Relaxed crystal structures

Co3Ni8 (C2/m), relaxed in PBEsol:
{"group": "C2/m", "cell": {"a": 7.788, "b": 3.452, "c": 8.795, "beta": 104.79}, "sites": [["Co", "2a", 0, 0, 0], ["Co", "4i", 0.4566, 0, 0.1819], ["Ni", "4i", 0.089, 0, 0.6363], ["Ni", "4i", 0.182, 0, 0.2699], ["Ni", "4i", 0.2728, 0, 0.9105], ["Ni", "4i", 0.363, 0, 0.5467]]}

HoPt7Sb2 (I4/mmm), relaxed in r2SCAN:
{"group": "I4/mmm", "cell": {"a": 4.022, "c": 22.789}, "sites": [["Ho", "2a", 0, 0, 0], ["Pt", "2b", 0, 0, 0.5], ["Pt", "4d", 0, 0.5, 0.25], ["Pt", "8g", 0, 0.5, 0.0919], ["Sb", "4e", 0, 0, 0.3305]]}
